Relaxed structures: P21/c SrNb2O6(011) on P21/c Ba2Bi2O5(100)

1 cell of SrNb2O6(011) on 2 of Ba2Bi2O5(100), with [100] along [010]; the film is strained by −1.5% and −2.1% in the plane and +1.7% along its normal. The learned potential PET-MAD placed the film on the substrate, for up to three pairs of terminations. DFT then relaxed up to 6 Å on each side of the interface, with the rest of the substrate held and the rest of the film rigid, and the same atoms of each slab alone.

The interface (24 Ba, 24 Bi, 32 Nb, 156 O and 16 Sr atoms), relaxed in r2SCAN+rVV10:
252
Lattice="0 7.5427 0 -12.1399 0 0 0 0 56" pbc="T T F"
O -10.336 7.068 7.161
O -4.266 7.068 7.161
Bi -8.313 6.725 7.565
Bi -2.243 6.725 7.565
Bi -11.16 4.936 7.715
Bi -5.09 4.936 7.715
O -9.311 5.273 8.829
O -3.241 5.273 8.829
O -8.255 0.668 8.982
O -2.185 0.668 8.982
O -11.282 3.203 8.995
O -5.212 3.203 8.995
O -6.393 5.824 9.078
O -0.323 5.824 9.078
Ba -11.044 0.698 9.352
Ba -4.974 0.698 9.352
Ba -7.888 3.17 9.488
Ba -1.819 3.17 9.488
Ba -10.939 4.37 11.338
Ba -4.869 4.37 11.338
Ba -7.891 6.971 11.303
Ba -1.821 6.971 11.303
O -6.407 1.786 11.718
O -0.337 1.786 11.718
O -10.719 6.91 11.708
O -4.649 6.91 11.708
O -9.427 2.034 11.756
O -3.357 2.034 11.756
O -7.741 4.449 11.763
O -1.671 4.449 11.763
Bi -10.626 0.923 13.071
Bi -4.556 0.923 13.071
Bi -7.591 2.849 13.071
Bi -1.521 2.849 13.071
O -8.772 0 13.988
O -2.702 0 13.988
O -11.807 3.771 13.988
O -5.737 3.771 13.988
Bi -9.954 4.694 14.904
Bi -3.883 4.694 14.904
Bi -6.918 6.62 14.904
Bi -0.848 6.62 14.904
O -6.802 0.665 16.227
O -0.732 0.665 16.227
O -9.837 3.107 16.227
O -3.767 3.107 16.227
O -8.121 5.541 16.245
O -2.051 5.541 16.245
O -11.156 5.773 16.245
O -5.086 5.773 16.245
Ba -9.644 0.582 16.632
Ba -3.574 0.582 16.632
Ba -6.609 3.19 16.632
Ba -0.539 3.19 16.632
Ba -9.585 4.353 18.557
Ba -3.514 4.353 18.557
Ba -6.55 6.961 18.557
Ba -0.48 6.961 18.557
O -11.107 1.77 18.944
O -5.037 1.77 18.944
O -8.072 2.001 18.944
O -2.002 2.001 18.944
O -6.356 4.436 18.962
O -0.286 4.436 18.962
O -9.391 6.878 18.962
O -3.321 6.878 18.962
Bi -9.275 0.923 20.285
Bi -3.205 0.923 20.285
Bi -6.24 2.849 20.285
Bi -0.17 2.849 20.285
O -7.421 0 21.201
O -1.351 0 21.201
O -10.456 3.771 21.201
O -4.386 3.771 21.201
Bi -8.602 4.694 22.118
Bi -2.532 4.694 22.118
Bi -11.637 6.62 22.118
Bi -5.567 6.62 22.118
O -5.347 0.732 23.332
O -11.576 0.68 23.427
O -9.822 5.8 23.434
O -2.363 3.148 23.487
O -8.522 3.163 23.474
O -6.735 5.56 23.463
O -0.709 5.557 23.463
O -3.729 5.761 23.476
Ba -8.286 0.637 23.841
Ba -2.229 0.621 23.791
Ba -11.29 3.186 23.842
Ba -5.261 3.231 23.919
Ba -5.066 6.995 25.547
Ba -11.607 6.877 25.774
O -6.69 2.233 25.91
Ba -2.195 4.287 25.932
Ba -8.408 4.5 25.944
O -7.489 6.956 25.975
O -9.8 1.633 26.137
O -3.736 1.898 26.095
O -11.271 4.232 26.256
O -2.282 6.864 26.314
O -0.74 1.885 26.432
O -4.853 4.592 26.755
Bi -8.449 0.547 27.385
O -9.797 6.538 27.38
Bi -5.478 2.719 27.489
Bi -2.335 0.976 27.559
Bi -11.283 2.698 27.629
O -7.407 3.734 28.28
O -0.503 4.17 28.889
O -0.521 7.477 28.957
Sr -4.736 5.742 29.051
Sr -10.761 5.886 29.419
O -8.028 5.947 29.726
O -3.189 4.22 29.997
O -3.17 7.374 29.988
O -9.729 3.754 30.218
Nb -7.701 3.914 30.158
O -9.718 0.417 30.413
O -7.488 1.992 30.433
O -1.455 2.022 30.365
Nb -1.403 3.887 30.527
O -5.81 7.356 30.495
Nb -7.683 0.066 30.594
Nb -1.396 0.055 30.61
O -5.867 4.305 30.57
O -4.532 2.068 31.249
O -1.069 5.795 31.171
Nb -4.328 0.292 31.843
O -11.987 3.561 31.913
Nb -4.327 3.921 31.863
O -10.371 5.848 31.963
O -12.088 0.547 32.072
Nb -10.15 3.915 32.146
O -4.21 5.835 32.143
Nb -10.286 0.259 32.239
O -8.109 4.183 32.154
O -2.526 3.693 32.448
O -8.005 7.445 32.376
O -2.538 0.424 32.457
O -9.757 2.058 32.71
O -5.274 0.557 33.446
Sr -7.344 2.116 33.464
O -5.284 3.577 33.455
Sr -2.002 5.827 33.733
Sr -1.157 2.087 33.787
O -10.015 4.314 34.177
Sr -7.926 5.787 34.194
O -9.994 7.324 34.188
O -5.555 5.829 34.934
O -0.617 4.225 35.113
O -0.62 7.443 35.105
Nb -5.095 0.063 35.446
O -7.232 0.458 35.384
O -11.134 2.058 35.412
O -7.232 3.672 35.387
Nb -5.077 3.929 35.458
O -3.253 4.34 35.538
O -3.255 7.3 35.564
Nb -10.989 0.087 35.747
O -4.912 2.054 35.726
Nb -10.986 3.948 35.742
O -1.952 2.061 36.262
O -10.851 5.833 36.417
Nb -1.805 0.27 36.931
Nb -1.802 3.95 36.938
O -7.882 5.839 36.945
O -9.543 0.593 37.117
O -9.545 3.556 37.142
Nb -7.699 0.29 37.228
Nb -7.717 3.967 37.215
O -5.568 4.221 37.288
O -1.661 5.835 37.265
O -5.569 7.441 37.292
O -0.037 0.452 37.575
O -0.04 3.668 37.574
O -7.245 2.065 37.742
O -2.787 0.563 38.506
Sr -4.863 2.056 38.505
O -2.796 3.574 38.494
Sr -10.77 2.049 38.888
Sr -11.676 5.829 38.858
O -7.513 4.307 39.249
Sr -5.446 5.825 39.233
O -7.524 7.316 39.236
O -3.067 5.815 39.999
O -10.269 4.212 40.178
O -10.272 7.429 40.17
O -4.744 0.445 40.449
Nb -2.606 0.049 40.511
O -8.646 2.045 40.476
O -4.743 3.659 40.452
Nb -2.589 3.915 40.523
O -0.765 4.326 40.603
O -0.766 7.287 40.629
Nb -8.501 0.073 40.812
O -2.424 2.041 40.791
Nb -8.498 3.935 40.807
O -11.603 2.047 41.327
O -8.362 5.819 41.483
Nb -11.457 0.256 41.996
Nb -11.454 3.936 42.003
O -5.394 5.825 42.011
O -7.054 0.579 42.182
O -7.057 3.542 42.207
Nb -5.211 0.276 42.293
Nb -5.228 3.954 42.279
O -11.312 5.821 42.33
O -3.079 4.207 42.353
O -3.081 7.428 42.357
O -9.689 0.439 42.64
O -9.692 3.654 42.639
O -4.757 2.052 42.807
O -0.353 0.511 43.557
Sr -2.411 2.051 43.572
O -0.351 3.582 43.554
Sr -8.292 2.046 43.989
Sr -9.041 5.813 43.952
Sr -2.967 5.82 44.198
O -4.949 4.253 44.279
O -4.955 7.37 44.275
O -0.59 5.815 45.119
O -7.584 4.166 45.163
O -7.587 7.464 45.16
Nb -12.13 0.096 45.524
Nb -12.13 3.986 45.521
O -2.353 0.386 45.557
O -2.354 3.718 45.558
O -10.337 4.235 45.558
O -10.336 7.39 45.557
O -12.131 2.042 45.75
O -5.814 2.039 45.834
Nb -5.912 0.076 45.908
Nb -5.911 4.01 45.913
O -9.049 2.042 46.42
O -5.518 5.812 46.432
O -8.884 5.811 47.065
Nb -8.883 0.185 47.162
Nb -8.88 3.895 47.164
Nb -2.54 0.212 47.357
Nb -2.54 3.897 47.358
O -0.492 4.088 47.378
O -0.491 7.533 47.376
O -4.374 0.462 47.512
O -4.369 3.615 47.521
O -7.078 0.37 47.702
O -7.075 3.71 47.703
O -2.622 5.817 47.712
O -2.164 2.039 48.174
Sr -11.668 2.042 48.386
O -9.853 0.487 48.617
O -9.848 3.594 48.621
Sr -5.753 2.039 48.656

The strained slab of P21/c SrNb2O6(011) alone (32 Nb, 96 O and 16 Sr atoms), relaxed in r2SCAN+rVV10:
144
Lattice="0 7.5427 0 -12.1399 0 0 0 0 33.6" pbc="T T F"
Sr -4.539 5.919 7.017
O -0.438 4.352 7.062
O -0.437 7.481 7.063
Sr -10.762 5.916 7.271
O -8.118 5.916 7.489
O -7.658 2.143 7.926
O -3.22 0.045 7.978
O -3.222 4.248 7.976
O -5.925 4.354 8.198
O -5.923 7.482 8.199
Nb -7.753 0.215 8.301
O -9.794 0.43 8.279
O -9.795 3.86 8.28
Nb -7.754 4.067 8.302
Nb -1.409 0.229 8.522
Nb -1.41 4.063 8.521
O -1.415 2.146 8.623
O -4.786 2.146 9.228
O -1.234 5.916 9.261
Nb -4.376 0.342 9.76
Nb -4.38 3.947 9.754
O -4.472 5.918 9.848
O -10.287 5.916 9.909
O -7.95 0.05 10.103
Nb -10.288 0.322 10.136
O -12.083 0.563 10.11
O -12.083 3.728 10.112
Nb -10.288 3.971 10.139
O -7.95 4.232 10.104
O -2.697 0.49 10.511
O -2.701 3.798 10.506
O -9.71 2.144 10.569
O -5.334 0.587 11.395
O -5.343 3.707 11.39
Sr -7.324 2.14 11.469
Sr -1.243 2.146 11.717
Sr -1.991 5.912 11.685
O -9.941 4.385 12.118
Sr -7.871 5.91 12.084
O -9.941 7.441 12.113
O -5.537 5.908 12.864
O -0.599 4.305 13.043
O -0.602 7.522 13.035
O -7.213 0.538 13.314
O -11.116 2.138 13.341
O -7.213 3.752 13.316
Nb -5.076 0.142 13.375
Nb -5.059 4.008 13.387
O -3.235 4.419 13.468
O -3.236 7.38 13.493
Nb -10.971 0.166 13.676
O -4.894 2.134 13.655
Nb -10.968 4.028 13.672
O -1.933 2.14 14.191
O -10.832 5.912 14.347
Nb -1.787 0.349 14.861
Nb -1.784 4.029 14.868
O -7.864 5.918 14.875
O -9.524 0.672 15.046
O -9.527 3.635 15.071
Nb -7.698 4.046 15.144
Nb -7.681 0.369 15.158
O -5.549 4.3 15.218
O -1.642 5.914 15.195
O -5.551 7.521 15.222
O -0.018 0.532 15.505
O -0.021 3.747 15.504
O -7.226 2.144 15.672
O -2.768 0.642 16.435
Sr -4.845 2.135 16.435
O -2.778 3.653 16.424
Sr -10.752 2.128 16.817
Sr -11.657 5.908 16.787
O -7.495 4.386 17.178
Sr -5.427 5.904 17.162
O -7.505 7.395 17.166
O -3.048 5.894 17.928
O -10.251 4.291 18.108
O -10.254 7.508 18.099
Nb -2.588 0.128 18.44
O -4.725 0.524 18.379
O -8.628 2.124 18.406
O -4.725 3.738 18.381
Nb -2.571 3.994 18.452
O -0.746 4.405 18.533
O -0.748 7.366 18.558
Nb -8.483 0.153 18.741
O -2.406 2.12 18.72
Nb -8.479 4.014 18.737
O -11.585 2.127 19.256
O -8.344 5.899 19.412
Nb -11.438 0.336 19.926
Nb -11.436 4.016 19.933
O -5.376 5.905 19.94
O -7.036 0.658 20.111
O -7.038 3.621 20.136
Nb -5.193 0.356 20.223
Nb -5.21 4.033 20.209
O -3.061 4.287 20.283
O -11.294 5.901 20.26
O -3.062 7.507 20.287
O -9.67 0.518 20.57
O -9.673 3.733 20.569
O -4.738 2.131 20.737
O -0.335 0.591 21.486
Sr -2.393 2.13 21.501
O -0.333 3.661 21.484
Sr -8.273 2.125 21.918
Sr -9.023 5.893 21.882
Sr -2.948 5.899 22.128
O -4.931 4.333 22.208
O -4.936 7.449 22.205
O -0.572 5.894 23.049
O -7.569 0 23.089
O -7.566 4.245 23.092
Nb -12.111 0.175 23.454
O -2.334 0.465 23.487
O -2.336 3.797 23.488
Nb -12.112 4.065 23.451
O -10.319 4.314 23.488
O -10.318 7.469 23.487
O -12.112 2.122 23.68
Nb -5.894 0.155 23.837
O -5.795 2.119 23.763
Nb -5.893 4.09 23.843
O -9.031 2.121 24.349
O -5.499 5.892 24.362
O -8.866 5.89 24.995
Nb -8.864 0.264 25.092
Nb -8.862 3.974 25.093
O -0.473 0.07 25.306
Nb -2.522 0.291 25.286
Nb -2.522 3.976 25.287
O -0.474 4.168 25.308
O -4.355 0.541 25.442
O -4.351 3.695 25.451
O -7.06 0.449 25.631
O -7.057 3.79 25.633
O -2.604 5.897 25.642
O -2.146 2.118 26.104
Sr -11.649 2.122 26.315
O -9.835 0.566 26.547
Sr -5.735 2.118 26.586
O -9.83 3.674 26.55

The interface (24 Ba, 24 Bi, 32 Nb, 156 O and 16 Sr atoms), relaxed in r2SCAN+rVV10:
252
Lattice="0 7.5427 0 -12.1399 0 0 0 0 56" pbc="T T F"
O -10.336 7.068 7.045
O -4.266 7.068 7.045
Bi -8.313 6.725 7.449
Bi -2.243 6.725 7.449
Bi -11.16 4.936 7.599
Bi -5.09 4.936 7.599
O -9.311 5.273 8.713
O -3.241 5.273 8.713
O -8.255 0.668 8.867
O -2.185 0.668 8.867
O -11.282 3.203 8.88
O -5.212 3.203 8.88
O -6.393 5.824 8.963
O -0.323 5.824 8.963
Ba -11.044 0.698 9.237
Ba -4.974 0.698 9.237
Ba -7.888 3.17 9.372
Ba -1.819 3.17 9.372
Ba -10.939 4.37 11.223
Ba -4.869 4.37 11.223
Ba -7.891 6.971 11.188
Ba -1.821 6.971 11.188
O -6.407 1.786 11.603
O -0.337 1.786 11.603
O -9.427 2.034 11.641
O -3.357 2.034 11.641
O -7.741 4.449 11.647
O -1.671 4.449 11.647
O -10.719 6.91 11.593
O -4.649 6.91 11.593
Bi -10.626 0.923 12.955
Bi -4.556 0.923 12.955
Bi -7.591 2.849 12.955
Bi -1.521 2.849 12.955
O -8.772 0 13.872
O -2.702 0 13.872
O -11.807 3.771 13.872
O -5.737 3.771 13.872
Bi -9.954 4.694 14.789
Bi -3.883 4.694 14.789
Bi -6.918 6.62 14.789
Bi -0.848 6.62 14.789
O -6.802 0.665 16.111
O -0.732 0.665 16.111
O -9.837 3.107 16.111
O -3.767 3.107 16.111
O -8.121 5.541 16.13
O -2.051 5.541 16.13
O -11.156 5.773 16.13
O -5.086 5.773 16.13
Ba -9.644 0.582 16.516
Ba -3.574 0.582 16.516
Ba -6.609 3.19 16.516
Ba -0.539 3.19 16.516
Ba -9.585 4.353 18.442
Ba -3.514 4.353 18.442
Ba -6.55 6.961 18.442
Ba -0.48 6.961 18.442
O -11.107 1.77 18.828
O -5.037 1.77 18.828
O -8.072 2.001 18.828
O -2.002 2.001 18.828
O -6.356 4.436 18.847
O -0.286 4.436 18.847
O -9.391 6.878 18.847
O -3.321 6.878 18.847
Bi -9.275 0.923 20.169
Bi -3.205 0.923 20.169
Bi -6.24 2.849 20.169
Bi -0.17 2.849 20.169
O -7.421 0 21.086
O -1.351 0 21.086
O -10.456 3.771 21.086
O -4.386 3.771 21.086
Bi -8.602 4.694 22.003
Bi -2.532 4.694 22.003
Bi -11.637 6.62 22.003
Bi -5.567 6.62 22.003
O -11.474 0.657 23.338
O -5.467 0.684 23.287
O -2.329 3.099 23.276
O -0.688 5.541 23.309
O -9.776 5.819 23.333
O -8.555 3.148 23.368
O -6.778 5.593 23.386
O -3.753 5.731 23.369
Ba -2.245 0.557 23.632
Ba -8.254 0.635 23.709
Ba -11.388 3.206 23.677
Ba -5.218 3.172 23.949
Ba -2.197 4.387 25.599
Ba -5.258 7.021 25.635
Ba -8.261 4.519 25.695
Ba -11.323 7.048 25.659
O -3.702 1.55 25.75
O -6.947 2.108 25.86
O -11.1 4.494 25.942
O -1.778 6.845 25.91
O -0.651 1.98 26.076
O -5.093 4.578 26.265
O -9.827 1.839 26.375
O -7.941 6.999 26.372
Bi -2.24 0.973 27.097
Bi -8.021 1.266 27.369
Bi -11.128 3.134 27.442
O -2.85 3.339 27.805
Bi -4.902 3.312 27.916
O -9.488 4.24 28.39
O -4.903 0.48 29.324
O -4.889 4.918 29.4
Sr -1.407 2.823 29.587
Sr -6.82 6.432 29.708
O -9.423 6.498 29.934
O -2.153 0.629 30.406
O -9.991 2.485 30.357
Nb -9.746 4.485 30.374
O -2.119 4.897 30.493
O -3.811 2.735 30.619
O -7.678 4.308 30.573
O -7.76 0.962 30.706
O -11.586 4.721 30.737
Nb -9.861 0.616 30.829
O -11.697 0.41 30.902
Nb -3.97 0.79 30.864
Nb -3.915 4.664 31.046
O -4.205 6.49 31.593
O -0.781 2.697 31.805
Nb -0.942 4.632 32.227
Nb -1.04 0.834 32.262
O -5.416 1.22 32.335
O -9.4 4.718 32.344
O -7.101 6.426 32.253
O -5.439 4.177 32.362
Nb -7.211 0.847 32.518
Nb -7.31 4.483 32.459
O -9.477 0.527 32.627
O -1.092 6.467 32.69
O -2.803 1.047 32.867
O -2.754 4.332 32.856
O -7.738 2.653 33.013
O -0.017 1.165 33.822
Sr -10.132 2.71 33.832
O -12.125 4.238 33.811
Sr -3.354 6.463 34.128
Sr -4.176 2.693 34.152
O -7.476 0.398 34.511
O -7.503 4.915 34.506
Sr -9.582 6.416 34.495
O -11.94 6.459 35.277
O -4.734 4.845 35.448
O -4.738 0.519 35.456
O -10.263 1.072 35.729
O -10.263 4.286 35.727
Nb -0.278 0.816 35.8
O -6.36 2.686 35.754
Nb -0.26 4.682 35.788
O -2.102 0.405 35.881
O -2.1 4.987 35.906
Nb -6.509 0.796 36.085
O -0.443 2.691 36.068
Nb -6.506 4.658 36.089
O -3.403 2.684 36.604
O -6.644 6.455 36.76
Nb -3.553 0.795 37.281
Nb -3.55 4.475 37.274
O -9.612 6.448 37.288
O -7.95 1.189 37.484
O -7.952 4.152 37.459
O -11.927 0.524 37.631
Nb -9.778 0.778 37.557
Nb -9.796 4.455 37.571
O -11.926 4.846 37.635
O -3.694 6.453 37.608
O -5.315 1.077 37.916
O -5.318 4.293 37.918
O -10.25 2.68 38.085
O -2.558 1.171 38.837
Sr -0.492 2.689 38.848
O -2.568 4.182 38.848
Sr -6.725 2.696 39.23
Sr -5.819 6.458 39.2
O -9.982 0.438 39.591
O -9.971 4.972 39.579
Sr -12.049 6.463 39.575
O -2.288 6.473 40.342
O -7.226 0.533 40.521
O -7.223 4.859 40.513
O -0.611 1.086 40.794
O -8.849 2.7 40.819
O -0.611 4.3 40.792
O -4.59 0.419 40.946
Nb -2.766 0.83 40.865
Nb -2.749 4.696 40.853
O -4.588 5.001 40.971
Nb -8.997 0.81 41.15
O -2.931 2.704 41.133
Nb -8.994 4.672 41.154
O -5.891 2.697 41.669
O -9.132 6.468 41.825
Nb -6.041 0.808 42.346
Nb -6.038 4.489 42.339
O -12.101 6.462 42.353
O -10.438 1.203 42.549
O -10.44 4.166 42.524
Nb -0.127 0.791 42.622
Nb -0.144 4.468 42.636
O -2.276 0.538 42.696
O -2.274 4.86 42.7
O -6.183 6.466 42.673
O -7.803 1.091 42.981
O -7.806 4.306 42.983
O -0.598 2.693 43.15
O -5.029 1.163 43.911
Sr -2.968 2.695 43.901
O -5.028 4.231 43.915
Sr -9.232 2.699 44.305
Sr -8.423 6.474 44.267
Sr -2.393 6.469 44.535
O -0.385 0.45 44.62
O -0.377 4.956 44.613
O -9.833 0.564 45.507
O -9.83 4.839 45.501
O -4.747 6.473 45.458
Nb -5.343 0.752 45.908
O -3.017 1.038 45.879
O -11.54 2.704 45.88
O -3.015 4.357 45.879
Nb -5.34 4.665 45.911
O -7.136 0.4 45.997
O -7.135 5.004 45.998
O -5.416 2.702 46.122
Nb -11.531 0.807 46.213
Nb -11.529 4.603 46.207
O -8.423 2.702 46.712
O -11.815 6.474 46.791
Nb -8.579 0.885 47.489
Nb -8.577 4.518 47.491
O -4.812 0.638 47.729
Nb -2.724 0.872 47.676
O -0.909 1.095 47.685
O -0.905 4.314 47.685
Nb -2.721 4.522 47.676
O -4.811 4.767 47.731
O -8.781 6.473 47.694
O -10.398 1.032 48.023
O -10.395 4.369 48.019
O -2.634 6.472 48.077
O -3.127 2.703 48.458
Sr -5.748 2.701 48.754
O -7.603 1.18 48.943
O -7.599 4.224 48.943
Sr -10.958 6.469 48.952

The strained slab of P21/c SrNb2O6(011) alone (32 Nb, 96 O and 16 Sr atoms), relaxed in r2SCAN+rVV10:
144
Lattice="0 7.5427 0 -12.1399 0 0 0 0 33.6" pbc="T T F"
O -4.957 0.435 7.074
Sr -1.604 2.682 7.053
O -4.956 4.931 7.073
Sr -6.815 6.454 7.249
O -9.443 6.455 7.54
O -9.945 2.684 7.907
O -2.154 0.578 7.996
O -2.154 4.784 7.997
Nb -9.829 0.74 8.325
O -7.756 0.983 8.268
O -3.78 2.682 8.312
O -7.757 4.383 8.266
Nb -9.832 4.629 8.325
O -11.642 0.506 8.373
O -11.643 4.86 8.377
Nb -3.981 0.729 8.532
Nb -3.981 4.637 8.532
O -0.757 2.681 9.212
O -4.147 6.454 9.304
Nb -1.029 0.802 9.801
Nb -1.031 4.551 9.806
O -7.148 6.453 9.877
O -5.436 1.209 10.012
O -5.436 4.154 10.009
O -9.528 0.58 10.125
Nb -7.232 0.864 10.099
Nb -7.232 4.493 10.095
O -9.528 4.788 10.125
O -1.046 6.451 10.158
O -2.736 1.051 10.498
O -2.74 4.313 10.502
O -7.8 2.682 10.572
O -0.031 1.164 11.39
O -0.041 4.196 11.398
Sr -10.166 2.685 11.476
Sr -4.147 2.68 11.749
Sr -3.34 6.456 11.71
O -7.528 0.441 12.103
O -7.525 4.93 12.097
Sr -9.6 6.457 12.102
O -11.957 6.46 12.863
O -4.755 0.521 13.042
O -4.752 4.846 13.034
O -10.28 1.074 13.315
O -6.378 2.688 13.34
O -10.28 4.288 13.313
Nb -0.295 0.817 13.386
Nb -0.278 4.684 13.374
O -2.119 0.407 13.467
O -2.118 4.989 13.492
Nb -6.526 0.798 13.671
O -0.46 2.692 13.654
Nb -6.523 4.659 13.675
O -3.42 2.685 14.19
O -6.661 6.456 14.346
Nb -3.57 0.796 14.867
Nb -3.567 4.476 14.86
O -9.63 6.45 14.874
O -7.969 4.154 15.045
Nb -9.796 0.779 15.143
O -7.967 1.19 15.07
O -11.944 0.525 15.217
Nb -9.813 4.456 15.157
O -11.943 4.848 15.221
O -3.712 6.454 15.194
O -5.332 1.079 15.502
O -5.335 4.294 15.504
O -10.267 2.681 15.671
O -2.576 1.173 16.423
Sr -0.509 2.691 16.434
O -2.585 4.184 16.434
Sr -6.742 2.697 16.816
Sr -5.836 6.46 16.786
O -9.999 0.439 17.177
O -9.988 4.973 17.165
Sr -12.067 6.464 17.161
O -2.305 6.474 17.927
O -7.243 0.534 18.107
O -7.24 4.86 18.099
O -0.629 1.087 18.38
O -8.866 2.701 18.405
O -0.628 4.301 18.378
Nb -2.766 4.697 18.439
O -4.607 0.42 18.532
Nb -2.783 0.831 18.451
O -4.606 5.002 18.557
Nb -9.014 0.811 18.736
O -2.948 2.706 18.719
Nb -9.011 4.673 18.74
O -5.909 2.699 19.255
O -9.15 6.47 19.411
Nb -6.058 0.81 19.932
Nb -6.055 4.49 19.925
O -12.118 6.463 19.939
O -10.455 1.204 20.135
O -10.458 4.167 20.11
Nb -0.144 0.793 20.208
Nb -0.161 4.47 20.222
O -2.293 0.539 20.282
O -2.291 4.862 20.286
O -6.2 6.468 20.259
O -7.82 1.092 20.567
O -7.824 4.308 20.569
O -0.616 2.695 20.736
O -5.046 1.165 21.497
Sr -2.985 2.696 21.487
O -5.045 4.233 21.501
Sr -9.249 2.7 21.891
Sr -8.441 6.475 21.853
Sr -2.41 6.47 22.121
O -0.402 0.452 22.206
O -0.394 4.958 22.199
O -4.764 6.474 23.044
O -9.85 0.565 23.093
O -9.847 4.84 23.087
Nb -5.36 0.753 23.494
O -3.034 1.039 23.465
O -11.557 2.705 23.466
O -3.032 4.359 23.465
Nb -5.357 4.666 23.497
O -7.153 0.401 23.583
O -7.152 5.005 23.584
O -5.433 2.703 23.708
Nb -11.548 0.808 23.799
Nb -11.546 4.604 23.793
O -8.44 2.703 24.298
O -11.832 6.475 24.377
Nb -8.597 0.886 25.076
Nb -8.594 4.52 25.077
O -4.829 0.639 25.315
Nb -2.741 0.874 25.262
O -0.926 1.097 25.271
O -0.922 4.316 25.271
Nb -2.738 4.523 25.262
O -4.829 4.768 25.317
O -8.799 6.474 25.28
O -10.415 1.033 25.608
O -10.412 4.37 25.605
O -2.651 6.473 25.663
O -3.144 2.704 26.044
Sr -5.765 2.702 26.34
O -7.62 1.181 26.529
O -7.616 4.225 26.529
Sr -10.975 6.47 26.538
